Relaxed point defects in Sb2GeTeGa4 (I-4)

Each is one defect in a periodic cell, named by the atoms that it adds and removes. Nearby atoms may have rearranged, and its site needn't be the most stable one. Unless it was free, the lattice is the bulk crystal's, which may come from another functional.

One Te vacancy (Ga24Ge6Sb12Te5, charge -2), relaxed in r2SCAN+rVV10:
47
Lattice="3.0124 -9.0371 -6.0104 3.0124 9.0371 -6.0104 9.0371 -3.0124 6.0104" pbc="T T T"
Sb 6.229 -3.239 -9.117
Te 9.04 -0.031 -9.039
Ga 4.561 1.405 -7.46
Ga 4.69 -4.536 -7.37
Ga 7.359 -1.494 -7.422
Ge 6.02 0.047 -6.059
Ge 6.101 -5.995 -6.018
Sb 3.028 -2.961 -6.003
Sb 9.002 -3.025 -6.03
Ge 12.024 -0.013 -6.022
Sb 9.011 2.996 -6.044
Ge 6 5.952 -6.007
Sb 3.023 8.999 -5.994
Ga 4.618 -7.389 -4.664
Ga 13.565 -4.781 -4.657
Ga 10.459 -1.299 -4.658
Ga 7.443 -4.572 -4.568
Ga 4.556 -1.266 -4.611
Ga 7.009 1.855 -4.635
Ga 5.023 4.12 -4.598
Te 11.99 -3.038 -3.085
Sb 8.798 0.233 -3.114
Sb 3.026 -6.03 -3.031
Sb 9.048 -6.02 -3.015
Te 6.045 -2.917 -2.98
Sb 3.265 0.269 -2.878
Sb 8.79 5.746 -2.91
Ga 10.278 -10.674 -1.353
Ga 7.649 -7.591 -1.408
Ga 4.438 -4.424 -1.422
Ga 10.384 -4.444 -1.361
Ga 1.752 -1.477 -1.388
Ga 10.391 1.564 -1.436
Ga 4.985 2.149 -1.402
Ga 7.099 3.918 -1.374
Ga 7.699 -1.421 -1.341
Ge 9.028 -2.961 0.043
Sb 12.048 0.009 -0.044
Ge 8.991 2.961 0.005
Sb 6.004 0.04 0.052
Ga 10.507 -7.658 1.352
Ga 7.499 -4.361 1.372
Ga 4.483 -1.717 1.369
Ga 10.568 -1.642 1.432
Ga 7.649 1.534 1.461
Te 9.078 -5.973 2.967
Te 9.023 -0.091 3.117

One Te vacancy (Ga24Ge6Sb12Te5, charge -1, atomic moments summing to 0.6 μB), loosely relaxed in r2SCAN+rVV10:
47
Lattice="3.0124 -9.0371 -6.0104 3.0124 9.0371 -6.0104 9.0371 -3.0124 6.0104" pbc="T T T"
Sb 6.136 -3.13 -9.098
Ga 4.654 -4.524 -7.392
Ga 7.379 -1.47 -7.411
Ga 4.61 1.428 -7.434
Ge 6.089 -5.968 -6.057
Sb 9.008 -3.048 -6.063
Sb 3.014 -2.971 -5.999
Ge 6.011 0.026 -6.016
Ge 12.034 -0.011 -6.025
Sb 3.043 3.008 -5.997
Sb 9.013 3.007 -6.011
Ge 6.021 5.963 -5.99
Sb 3.013 9.022 -6.012
Ga 4.629 -7.387 -4.692
Ga 13.499 -4.706 -4.682
Ga 10.516 -1.362 -4.681
Ga 7.45 -4.585 -4.588
Ga 4.541 -1.305 -4.594
Ga 7.184 1.677 -4.572
Ga 4.904 4.287 -4.506
Sb 8.907 0.131 -3.066
Te 6.031 -9.048 -3.035
Sb 3.047 -6.031 -3.039
Sb 9.028 -6.017 -3.005
Te 11.998 -3.029 -3.034
Te 6.044 -2.941 -2.976
Sb 3.215 0.217 -2.882
Sb 8.819 5.798 -2.937
Ga 4.884 2.079 -1.498
Ga 7.142 3.954 -1.495
Ga 10.297 -10.633 -1.38
Ga 7.643 -7.595 -1.391
Ga 10.374 -4.454 -1.35
Ga 4.429 -4.44 -1.407
Ga 1.708 -1.51 -1.364
Ga 10.42 1.55 -1.394
Ga 7.699 -1.466 -1.33
Sb 6.011 0.061 -0.003
Ge 8.979 2.968 -0.026
Ge 9.033 -2.981 0.057
Ga 4.493 -1.672 1.349
Ga 10.51 -7.667 1.359
Ga 7.523 -4.368 1.394
Ga 10.549 -1.643 1.434
Ga 7.609 1.575 1.434
Te 9.078 -5.999 2.987
Te 9.009 -0.06 3.07

One Te vacancy (Ga24Ge6Sb12Te5, charge -3, atomic moments summing to 0.6 μB), loosely relaxed in r2SCAN+rVV10:
47
Lattice="3.0124 -9.0371 -6.0104 3.0124 9.0371 -6.0104 9.0371 -3.0124 6.0104" pbc="T T T"
Sb 6.032 -0.033 -11.989
Sb 6.246 -3.218 -9.077
Te 9.043 -0.033 -9.016
Ga 4.704 -4.551 -7.365
Ga 4.581 1.408 -7.408
Ga 7.376 -1.494 -7.345
Ge 6.121 -6.061 -6.073
Sb 9.068 -3.063 -6.056
Sb 3.025 -2.97 -6.01
Ge 12.031 -0.01 -6.015
Ge 6.04 0.065 -5.986
Sb 3.041 3.03 -5.993
Sb 8.989 2.985 -6.009
Ge 5.994 5.926 -5.935
Ga 4.624 -7.381 -4.656
Ga 10.45 -1.297 -4.657
Ga 13.554 -4.775 -4.635
Ga 7.449 -4.602 -4.631
Ga 4.534 -1.275 -4.6
Ga 6.961 1.912 -4.513
Ga 5.07 4.08 -4.464
Te 12.001 -3.012 -3.052
Sb 8.806 0.226 -3.087
Sb 3.018 -6.03 -3.012
Sb 9.042 -6.026 -3.03
Te 6.044 -2.949 -3.002
Sb 8.872 5.816 -2.923
Sb 3.181 0.181 -2.848
Ga 4.939 2.145 -1.643
Ga 7.131 3.922 -1.619
Ga 10.323 -10.622 -1.374
Ga 7.65 -7.577 -1.393
Ga 4.427 -4.423 -1.397
Ga 10.385 -4.448 -1.379
Ga 1.7 -1.553 -1.354
Ga 10.373 1.554 -1.373
Ga 7.669 -1.43 -1.346
Ge 9.031 -2.964 0.019
Sb 5.959 0.079 -0.022
Ge 8.969 3.043 -0.037
Ga 10.505 -7.656 1.363
Ga 7.51 -4.356 1.353
Ga 4.517 -1.69 1.357
Ga 10.563 -1.663 1.429
Ga 7.628 1.57 1.385
Te 9.045 -6 2.983
Te 9.03 -0.051 3.069

One Sb vacancy (Ga24Ge6Sb11Te6, charge +3), relaxed in r2SCAN+rVV10:
47
Lattice="3.0124 -9.0371 -6.0104 3.0124 9.0371 -6.0104 9.0371 -3.0124 6.0104" pbc="T T T"
Sb 6.072 -3.003 -8.993
Te 9.071 -0.02 -8.989
Sb 5.979 3.009 -8.961
Ga 4.606 -4.533 -7.386
Ga 7.398 -1.416 -7.345
Ga 4.64 1.418 -7.331
Ge 6.06 -6.001 -6.12
Sb 9.003 -3.028 -6.009
Ge 6.034 0.008 -5.964
Sb 9.05 2.998 -6.006
Ge 12.028 -0.002 -5.898
Ge 6.042 5.991 -5.894
Ga 7.454 -4.656 -4.6
Ga 4.583 -1.4 -4.62
Ga 10.544 -1.428 -4.61
Ga 7.503 1.383 -4.615
Ga 4.537 4.59 -4.605
Ga 4.87 -7.105 -4.363
Ga 13.211 -4.946 -4.394
Sb 9.03 5.968 -3.052
Sb 9.046 -6.024 -3.014
Te 6.012 -3.021 -2.997
Te 12.056 -3.006 -3.001
Sb 9.039 -0.011 -3.008
Sb 3.016 0.054 -3.037
Te 6.029 3.003 -3.015
Ga 10.119 -10.225 -1.64
Ga 1.937 -1.828 -1.622
Ga 7.694 -7.575 -1.368
Ga 4.408 -4.468 -1.36
Ga 10.407 -4.469 -1.385
Ga 7.652 -1.563 -1.398
Ga 4.439 1.538 -1.392
Ga 10.453 1.519 -1.406
Ga 7.592 4.497 -1.398
Ge 9.015 2.996 -0.144
Sb 12.046 -6.001 -0.004
Ge 9.029 -3.01 -0.041
Sb 6.056 0.012 -0.023
Sb 12.037 -0.012 0.002
Ga 7.614 -4.397 1.332
Ga 10.453 -1.64 1.343
Ga 10.547 -7.646 1.372
Ga 4.506 -1.578 1.362
Ga 7.584 1.667 1.362
Te 9.05 -6.034 2.988
Te 9.045 0.01 2.985

One Sb vacancy (Ga24Ge6Sb11Te6, charge -3), loosely relaxed in r2SCAN+rVV10:
47
Lattice="3.0124 -9.0371 -6.0104 3.0124 9.0371 -6.0104 9.0371 -3.0124 6.0104" pbc="T T T"
Sb 5.958 -2.967 -9.061
Ga 4.616 1.653 -7.638
Ga 7.346 -1.371 -7.465
Ga 4.612 -4.494 -7.353
Ge 5.926 0.119 -6.153
Ge 6.049 -6.03 -6.09
Sb 8.975 -2.934 -6.025
Sb 2.882 -3.298 -5.745
Ga 4.482 -1.381 -4.83
Ga 10.658 -1.257 -4.767
Ga 4.447 -7.268 -4.718
Ga 13.438 -4.567 -4.657
Ga 7.44 1.404 -4.717
Ga 4.501 4.703 -4.706
Ga 7.456 -4.633 -4.632
Ga 3.119 -6.073 -3.052
Te 6.009 -2.945 -3.065
Sb 2.988 -0.013 -3.07
Sb 9.021 0.036 -3.077
Te 5.991 3.05 -3.076
Te 5.984 -8.945 -3.046
Sb 8.996 -6.043 -2.964
Te 11.951 -3.038 -2.98
Ga 4.243 -4.466 -1.576
Ga 1.513 -1.573 -1.461
Ga 4.399 1.542 -1.453
Ga 10.37 1.668 -1.45
Ga 7.694 -1.579 -1.442
Ga 7.583 4.535 -1.402
Ga 10.275 -10.385 -1.311
Ga 10.471 -4.616 -1.252
Ga 7.694 -7.656 -1.241
Sb 5.966 -5.971 -0.086
Ge 2.977 -2.971 -0.084
Sb 11.977 0.039 -0.076
Ge 9.036 -3.054 -0.007
Sb 6.034 -0.013 -0.049
Ge 8.967 3.065 -0.027
Ge 9.34 -8.748 0.297
Ga 4.399 -1.598 1.339
Ga 7.55 -4.414 1.405
Ga 10.456 -1.597 1.356
Ga 7.541 1.661 1.374
Te 9.056 -6.117 2.907
Sb 5.974 -2.951 2.982
Te 9.012 0.031 2.989
Sb 8.987 -2.982 5.932

One Sb vacancy (Ga24Ge6Sb11Te6, charge +1), loosely relaxed in r2SCAN+rVV10:
47
Lattice="3.0124 -9.0371 -6.0104 3.0124 9.0371 -6.0104 9.0371 -3.0124 6.0104" pbc="T T T"
Sb 5.949 -2.799 -9.272
Sb 5.958 3.013 -8.954
Ga 4.595 -4.439 -7.603
Ga 7.339 -1.482 -7.441
Ga 4.549 1.379 -7.387
Ge 6.044 -5.894 -6.208
Sb 9.011 -3.013 -6.051
Ge 12.07 -0.125 -5.961
Ge 6.002 -0.017 -6.034
Sb 9.087 2.962 -5.989
Ge 6.099 5.995 -5.852
Ga 13.647 -4.186 -5.139
Ga 4.556 -1.413 -4.654
Ga 7.432 1.383 -4.651
Ga 7.476 -4.638 -4.629
Ga 10.511 -1.375 -4.567
Ga 4.494 4.631 -4.633
Ga 4.8 -7.055 -4.48
Te 12.036 -3.033 -3.082
Te 6.013 -9.008 -3.015
Sb 9.047 -6.034 -3.01
Te 6.008 -3.012 -3.001
Sb 3.001 0.018 -3.027
Sb 8.96 0.023 -2.991
Te 5.945 2.99 -3.027
Sb 9.077 5.971 -2.909
Ga 1.898 -1.805 -1.541
Ga 7.732 -7.647 -1.389
Ga 4.429 -4.489 -1.358
Ga 10.408 -4.451 -1.389
Ga 7.627 -1.55 -1.356
Ga 4.402 1.513 -1.364
Ga 10.381 1.558 -1.378
Ga 7.587 4.38 -1.396
Ga 10.437 -11.034 -0.844
Sb 12.029 -6.037 -0.033
Ge 9.034 -2.996 -0.009
Sb 11.999 -0.016 -0.01
Ge 9.09 3.067 0.01
Sb 6.066 0.041 0.053
Ga 10.495 -7.686 1.355
Ga 7.59 -4.374 1.385
Ga 10.41 -1.588 1.425
Ga 4.557 -1.579 1.47
Ga 7.692 1.631 1.475
Te 9.055 -6.033 3.017
Te 8.96 -0.173 3.195

One Sb vacancy (Ga24Ge6Sb11Te6, charge -1), loosely relaxed in r2SCAN+rVV10:
47
Lattice="3.0124 -9.0371 -6.0104 3.0124 9.0371 -6.0104 9.0371 -3.0124 6.0104" pbc="T T T"
Sb 6.022 -3.036 -9.035
Ga 4.917 1.89 -8.106
Ga 7.398 -1.417 -7.438
Ga 4.65 -4.545 -7.302
Ge 5.97 0.222 -6.269
Sb 9.011 -3.009 -6.017
Sb 3.123 -8.901 -5.77
Ge 5.927 -6.038 -5.843
Sb 2.951 -3.161 -5.786
Ge 12.19 -0.002 -5.832
Ga 4.549 -1.247 -4.809
Ga 7.45 1.429 -4.718
Ga 4.543 4.583 -4.686
Ga 7.458 -4.597 -4.601
Ga 13.499 -4.619 -4.633
Ga 10.629 -1.45 -4.632
Ga 4.414 -7.041 -4.055
Te 6.007 -2.898 -3.087
Sb 9.053 0.036 -3.085
Te 6.077 -9.033 -2.965
Sb 8.997 -6.055 -2.957
Sb 3.002 0.02 -3.011
Te 5.96 2.983 -2.963
Te 12.063 3.016 -2.951
Te 12.047 -3.079 -2.937
Sb 9.065 6.026 -2.949
Ga 4.127 -4.844 -2.087
Ga 7.682 -1.537 -1.461
Ga 10.41 1.564 -1.369
Ga 7.63 4.453 -1.384
Ga 10.487 -10.507 -1.297
Ga 10.401 -4.57 -1.297
Ga 1.655 -1.535 -1.311
Ga 4.306 1.538 -1.278
Ga 7.687 -7.606 -1.229
Ge 3.051 -3.223 -0.173
Sb 12.129 -0.07 -0.171
Sb 5.929 -5.934 -0.124
Ge 9.044 -3.001 -0.015
Sb 6.031 -0.026 0.004
Ge 9.014 3.011 0.026
Ga 7.547 -4.383 1.329
Ga 4.478 -1.773 1.269
Ga 10.518 -1.598 1.336
Ga 7.566 1.619 1.42
Ga 10.674 -8.038 1.966
Te 9.071 0.011 3.018

One Sb vacancy (Ga24Ge6Sb11Te6, charge -4, atomic moments summing to 0.5 μB), loosely relaxed in r2SCAN+rVV10:
47
Lattice="3.0124 -9.0371 -6.0104 3.0124 9.0371 -6.0104 9.0371 -3.0124 6.0104" pbc="T T T"
Sb 5.973 -2.978 -9.043
Ga 4.728 1.702 -7.688
Ga 7.377 -1.369 -7.453
Ga 4.608 -4.49 -7.326
Ge 5.956 0.137 -6.151
Ge 6.003 -6.046 -6.041
Sb 9.007 -2.933 -6.005
Sb 2.881 -3.239 -5.75
Ga 4.52 -1.361 -4.829
Ga 13.451 -4.583 -4.659
Ga 10.728 -1.266 -4.734
Ga 7.477 1.422 -4.722
Ga 4.502 4.71 -4.715
Ga 4.393 -7.264 -4.619
Ga 7.466 -4.643 -4.627
Ga 2.718 -5.886 -3.45
Te 5.996 -2.972 -3.06
Sb 2.987 -0.023 -3.067
Sb 9.045 0.039 -3.072
Te 5.99 3.049 -3.064
Te 6.014 -8.967 -3.047
Te 11.99 -3.027 -2.98
Sb 8.979 -6.053 -2.924
Ga 4.098 -4.622 -1.728
Ga 1.516 -1.6 -1.452
Ga 7.685 -1.575 -1.451
Ga 4.367 1.557 -1.424
Ga 10.387 1.664 -1.434
Ga 7.596 4.531 -1.394
Ga 10.307 -10.394 -1.265
Ga 10.483 -4.586 -1.277
Ga 7.773 -7.7 -1.122
Sb 5.962 -5.948 -0.125
Ge 3 -3.043 -0.139
Sb 12.005 0.018 -0.086
Ge 9.023 -3.048 -0.014
Sb 6.019 -0.019 -0.043
Ge 8.965 3.045 -0.014
Ge 9.514 -8.78 0.445
Ga 4.358 -1.631 1.323
Ga 10.46 -1.602 1.348
Ga 7.507 -4.377 1.408
Ga 7.522 1.663 1.399
Te 9.016 -6.071 2.896
Sb 5.965 -2.91 3.007
Te 9.019 0.023 3.001
Sb 9.021 -2.998 5.945

One Sb vacancy (Ga24Ge6Sb11Te6, charge -2, atomic moments summing to 0.6 μB), loosely relaxed in r2SCAN+rVV10:
47
Lattice="3.0124 -9.0371 -6.0104 3.0124 9.0371 -6.0104 9.0371 -3.0124 6.0104" pbc="T T T"
Sb 6.011 -3.037 -9.023
Ga 4.959 1.878 -8.126
Ga 7.402 -1.412 -7.434
Ga 4.651 -4.56 -7.286
Ge 5.978 0.23 -6.281
Sb 9.008 -3.017 -6.013
Sb 3.134 -8.929 -5.807
Ge 5.89 -6.085 -5.821
Sb 2.958 -3.158 -5.793
Ge 12.231 0.005 -5.801
Ga 4.548 -1.233 -4.819
Ga 13.504 -4.624 -4.651
Ga 7.459 1.438 -4.728
Ga 4.53 4.617 -4.703
Ga 7.433 -4.618 -4.61
Ga 10.631 -1.44 -4.632
Ga 4.328 -7.066 -4
Te 6 -2.898 -3.092
Sb 9.05 0.038 -3.084
Te 6.109 -9.051 -2.957
Sb 9 -6.05 -2.957
Te 12.059 -3.078 -2.953
Sb 3.003 0.02 -3.016
Te 5.96 2.988 -2.984
Te 12.059 3.02 -2.961
Sb 9.071 6.027 -2.964
Ga 4.053 -4.799 -2.074
Ga 7.678 -1.542 -1.459
Ga 10.414 1.564 -1.365
Ga 7.629 4.453 -1.393
Ga 10.486 -10.516 -1.285
Ga 10.419 -4.563 -1.299
Ga 1.649 -1.545 -1.3
Ga 4.302 1.554 -1.279
Ga 7.714 -7.619 -1.211
Sb 5.93 -5.938 -0.166
Ge 3.075 -3.2 -0.16
Sb 12.139 -0.069 -0.183
Ge 9.052 -3.001 -0.017
Sb 6.027 -0.029 -0.006
Ge 9.008 3.007 0.016
Ga 7.544 -4.398 1.317
Ga 4.46 -1.746 1.303
Ga 10.523 -1.586 1.335
Ga 7.555 1.623 1.413
Ga 10.718 -8.032 2.026
Te 9.062 0.013 3.019

One Ge vacancy (Ga24Ge5Sb12Te6, charge -4), loosely relaxed in r2SCAN+rVV10:
47
Lattice="3.0124 -9.0371 -6.0104 3.0124 9.0371 -6.0104 9.0371 -3.0124 6.0104" pbc="T T T"
Te 9.036 -0.027 -9.002
Sb 6.056 -2.877 -8.897
Sb 5.988 2.92 -8.895
Ga 4.627 -4.508 -7.359
Ga 7.038 -1.032 -6.99
Ga 4.974 1.102 -6.974
Sb 8.942 -2.948 -6.068
Sb 3.068 3.02 -6.052
Ge 6.005 -6.024 -6.008
Ge 12.039 -0.016 -5.987
Sb 3.095 -2.937 -5.892
Sb 8.969 2.89 -5.925
Ga 5.014 -0.958 -5.057
Ga 7.01 0.927 -5.069
Ga 4.573 -7.39 -4.577
Ga 13.492 -4.663 -4.6
Ga 7.481 -4.627 -4.623
Ga 10.556 -1.437 -4.609
Ga 4.512 4.71 -4.569
Sb 3.13 -0.037 -3.145
Sb 8.928 0.05 -3.143
Sb 9.047 -6.024 -3.002
Te 6.006 -3.014 -3.018
Te 12.101 -2.987 -2.982
Te 6.026 3.001 -3.049
Ga 7.695 -1.581 -1.454
Ga 10.413 -10.509 -1.366
Ga 7.641 -7.58 -1.376
Ga 4.459 -4.515 -1.361
Ga 10.482 -4.491 -1.371
Ga 1.72 -1.534 -1.438
Ga 10.368 1.495 -1.406
Ga 4.359 1.582 -1.436
Ga 7.567 4.479 -1.372
Sb 6.037 -0.003 -0.062
Ge 3.035 -3.031 -0.005
Ge 9.073 -3 -0.021
Sb 0.037 -0.021 -0.012
Ge 9.031 3.028 -0.033
Ga 7.575 -4.425 1.311
Ga 10.554 -7.694 1.397
Ga 4.472 -1.599 1.37
Ga 10.54 -1.595 1.371
Ga 7.568 1.638 1.355
Te 9.048 -6.034 3.004
Sb 6.028 -3.033 2.987
Te 9.031 0.013 3.008

One Ge vacancy (Ga24Ge5Sb12Te6, charge +2), loosely relaxed in r2SCAN+rVV10:
47
Lattice="3.0124 -9.0371 -6.0104 3.0124 9.0371 -6.0104 9.0371 -3.0124 6.0104" pbc="T T T"
Sb 6.005 -3.02 -9.024
Te 9.016 -0.035 -8.986
Sb 6.008 2.801 -8.873
Ga 4.61 -4.591 -7.425
Ga 7.29 -1.388 -7.373
Ga 4.838 0.98 -7.078
Ge 5.98 -6.013 -6.018
Sb 8.989 -2.954 -5.962
Sb 3.093 2.918 -6.019
Ga 4.499 -1.1 -4.969
Ga 4.588 4.654 -4.688
Ga 4.586 -7.427 -4.608
Ga 7.415 -4.607 -4.646
Ga 13.518 -4.633 -4.639
Ga 10.65 -1.369 -4.632
Ga 7.84 1.733 -4.32
Te 5.918 -2.873 -3.182
Sb 2.998 0.078 -3.083
Sb 8.977 -6.018 -3.047
Te 12.06 2.994 -3.007
Te 5.977 3.066 -2.956
Te 12.095 -3.061 -2.949
Sb 9.069 -0.095 -2.929
Ga 4.335 -4.422 -1.491
Ga 10.448 -10.508 -1.384
Ga 7.68 -7.624 -1.411
Ga 10.38 -4.517 -1.42
Ga 7.532 -1.628 -1.392
Ga 1.663 -1.547 -1.44
Ga 4.347 1.54 -1.36
Ga 10.459 1.548 -1.365
Ga 7.681 4.514 -1.387
Sb 6.068 -5.952 -0.14
Ge 9.023 -3.023 -0.053
Ge 9.084 -9.038 -0.009
Sb 12.032 -6.052 -0.024
Ge 3.023 -2.984 -0.038
Sb 0.036 -0.001 -0.024
Sb 5.998 0.01 0.001
Ge 9.036 3.015 0.029
Ga 10.418 -1.586 1.349
Ga 7.616 -4.392 1.388
Ga 4.481 -1.654 1.365
Ga 7.55 1.646 1.371
Ga 10.52 -7.747 1.494
Sb 6.045 -3.002 2.991
Te 8.997 0.02 2.982

One Ge vacancy (Ga24Ge5Sb12Te6, charge -2), loosely relaxed in r2SCAN+rVV10:
47
Lattice="3.0124 -9.0371 -6.0104 3.0124 9.0371 -6.0104 9.0371 -3.0124 6.0104" pbc="T T T"
Te 8.989 -0.023 -8.972
Sb 6.012 -2.937 -8.935
Sb 6.021 2.96 -8.928
Ga 4.597 -4.518 -7.353
Ga 5.092 1.077 -7.163
Ga 6.892 -1.014 -7.129
Sb 8.877 -2.871 -6.057
Ge 6.018 -6.012 -6.027
Ge 12.039 -0.001 -6.016
Sb 3.139 2.924 -6.029
Ge 6.042 6.009 -5.996
Sb 3.075 -2.953 -5.864
Sb 8.982 2.897 -5.911
Ga 7.05 1.003 -4.965
Ga 5 -1.047 -4.944
Ga 4.597 -7.375 -4.598
Ga 13.498 -4.652 -4.625
Ga 7.466 -4.606 -4.64
Ga 10.567 -1.391 -4.635
Ga 4.561 4.672 -4.572
Sb 3.122 -0.044 -3.106
Sb 8.949 0.035 -3.105
Sb 9.05 -6.003 -3.013
Te 6.011 -3.016 -2.997
Te 12.102 -3 -2.986
Te 6.038 2.986 -3.03
Te 12.059 3.004 -2.991
Ga 10.425 -10.506 -1.376
Ga 7.627 -7.554 -1.403
Ga 10.481 -4.497 -1.37
Ga 7.691 -1.584 -1.435
Ga 1.711 -1.536 -1.412
Ga 10.401 1.494 -1.432
Ga 4.373 1.569 -1.423
Ga 7.579 4.511 -1.408
Ga 4.459 -4.508 -1.338
Ge 9.076 -3.011 -0.01
Sb 0.039 -0.002 -0.003
Sb 6.026 -0.012 -0.037
Ge 9.023 3.025 -0.007
Ga 7.58 -4.427 1.316
Ga 10.508 -7.683 1.387
Ga 4.457 -1.599 1.383
Ga 10.537 -1.628 1.387
Ga 7.563 1.625 1.361
Sb 6.034 -3.013 2.983
Te 9.038 0.01 3.003

One Ge vacancy (Ga24Ge5Sb12Te6, charge -3, atomic moments summing to 0.6 μB), relaxed in r2SCAN+rVV10:
47
Lattice="3.0124 -9.0371 -6.0104 3.0124 9.0371 -6.0104 9.0371 -3.0124 6.0104" pbc="T T T"
Te 9.016 -0.019 -8.988
Sb 6.034 -2.904 -8.917
Sb 6.003 2.936 -8.905
Ga 4.619 -4.516 -7.359
Ga 5.047 1.073 -7.057
Ga 6.935 -1.006 -7.04
Sb 8.911 -2.916 -6.064
Ge 6.012 -6.02 -6.015
Ge 12.04 -0.006 -6
Sb 3.096 2.978 -6.043
Sb 3.086 -2.947 -5.887
Sb 8.974 2.895 -5.922
Ga 4.997 -1.022 -4.984
Ga 7.037 0.974 -5.003
Ga 4.584 -7.38 -4.585
Ga 13.496 -4.658 -4.618
Ga 7.475 -4.62 -4.631
Ga 10.564 -1.42 -4.626
Ga 4.532 4.695 -4.578
Sb 3.123 -0.038 -3.126
Sb 8.943 0.039 -3.125
Sb 9.05 -6.013 -3.007
Te 6.01 -3.015 -3.008
Te 12.098 -2.998 -2.986
Te 6.027 2.99 -3.043
Ga 10.42 -10.506 -1.367
Ga 7.637 -7.567 -1.388
Ga 10.479 -4.493 -1.369
Ga 7.693 -1.58 -1.444
Ga 1.716 -1.539 -1.425
Ga 10.383 1.5 -1.423
Ga 4.364 1.573 -1.425
Ga 7.577 4.5 -1.399
Ga 4.455 -4.51 -1.35
Sb 6.034 -0.007 -0.051
Ge 3.036 -3.027 0.005
Ge 9.072 -3.005 -0.017
Sb 0.042 -0.01 -0.009
Ge 9.023 3.028 -0.024
Ga 7.577 -4.427 1.311
Ga 10.542 -7.693 1.391
Ga 4.464 -1.592 1.378
Ga 10.537 -1.612 1.374
Ga 7.566 1.632 1.357
Te 9.051 -6.035 3.004
Sb 6.037 -3.018 2.98
Te 9.035 0.012 3.006

One Ge vacancy (Ga24Ge5Sb12Te6, charge +1, atomic moments summing to 0.6 μB), loosely relaxed in r2SCAN+rVV10:
47
Lattice="3.0124 -9.0371 -6.0104 3.0124 9.0371 -6.0104 9.0371 -3.0124 6.0104" pbc="T T T"
Sb 6.02 -3.002 -9.016
Sb 5.994 2.833 -8.915
Ga 4.604 -4.554 -7.415
Ga 7.132 -1.15 -7.395
Ga 5.052 0.867 -7.124
Ge 5.991 -5.996 -6.039
Sb 3.027 -2.999 -5.985
Sb 8.904 -2.872 -6.02
Sb 3.168 2.829 -6.033
Ga 4.604 -1.051 -4.911
Ga 7.425 -4.591 -4.658
Ga 10.634 -1.383 -4.659
Ga 4.559 4.638 -4.677
Ga 4.583 -7.391 -4.634
Ga 13.501 -4.656 -4.631
Ga 7.815 1.699 -4.314
Sb 9 -5.992 -3.05
Te 5.933 -2.919 -3.128
Te 6.021 -9.053 -3.031
Sb 2.971 0.017 -3.046
Te 12.048 2.978 -3.007
Te 5.968 3.05 -2.951
Te 12.118 -3.045 -2.941
Sb 9.077 -0.113 -2.926
Ga 4.325 -4.435 -1.492
Ga 10.434 -10.508 -1.393
Ga 7.678 -7.614 -1.439
Ga 10.416 -4.506 -1.401
Ga 1.623 -1.558 -1.394
Ga 7.544 -1.641 -1.379
Ga 4.322 1.522 -1.366
Ga 7.636 4.522 -1.356
Ga 10.492 1.501 -1.345
Sb 6.044 -5.978 -0.133
Ge 9.075 -9.029 -0.019
Ge 3.007 -3.012 -0.029
Ge 9.03 -3.031 -0.035
Sb 0.007 0.002 -0.005
Sb 5.991 -0.001 -0.006
Ge 9.034 2.998 0.013
Ga 10.528 -7.718 1.44
Ga 7.6 -4.401 1.392
Ga 4.47 -1.663 1.357
Ga 10.446 -1.609 1.371
Ga 7.546 1.635 1.364
Sb 6.021 -3.019 2.996
Te 9.004 0.027 2.982

One Ge vacancy (Ga24Ge5Sb12Te6, charge -1, atomic moments summing to 0.6 μB), loosely relaxed in r2SCAN+rVV10:
47
Lattice="3.0124 -9.0371 -6.0104 3.0124 9.0371 -6.0104 9.0371 -3.0124 6.0104" pbc="T T T"
Sb 6.012 -2.969 -8.994
Te 9.002 -0.018 -9.012
Sb 6.026 2.959 -8.968
Ga 4.635 -4.525 -7.368
Ga 6.946 -1.036 -7.284
Ga 5.044 1.063 -7.276
Sb 8.878 -2.832 -6.067
Ge 6.043 -5.988 -6.009
Sb 3.133 2.87 -6.046
Ge 6.033 5.996 -6.01
Sb 3.155 -2.886 -5.914
Sb 8.905 2.836 -5.937
Ga 4.986 -0.985 -4.78
Ga 7.043 0.948 -4.799
Ga 10.588 -1.337 -4.661
Ga 4.605 -7.369 -4.622
Ga 13.488 -4.651 -4.639
Ga 7.481 -4.564 -4.629
Ga 4.559 4.632 -4.615
Sb 9.038 -5.992 -3.005
Te 6.019 -2.999 -2.978
Te 12.076 -3.003 -3.015
Sb 3.092 0.006 -3.04
Sb 8.975 -0.008 -3.044
Te 6.031 2.991 -3.025
Te 12.063 2.992 -2.986
Ga 10.444 -10.497 -1.394
Ga 7.616 -7.562 -1.41
Ga 4.425 -4.516 -1.358
Ga 10.475 -4.482 -1.369
Ga 7.692 -1.609 -1.378
Ga 1.692 -1.543 -1.395
Ga 10.413 1.498 -1.409
Ga 4.393 1.596 -1.386
Ga 7.579 4.524 -1.399
Ge 9.066 -9.002 -0.036
Ge 9.041 -3.069 0.03
Sb 0.033 0.005 -0.003
Sb 6.029 -0.006 -0.024
Ge 9.01 3.025 -0.007
Ga 10.554 -7.631 1.372
Ga 7.53 -4.49 1.355
Ga 4.466 -1.628 1.362
Ga 10.507 -1.649 1.397
Ga 7.557 1.634 1.377
Sb 6.028 -3.014 2.989
Te 9.05 0.027 3
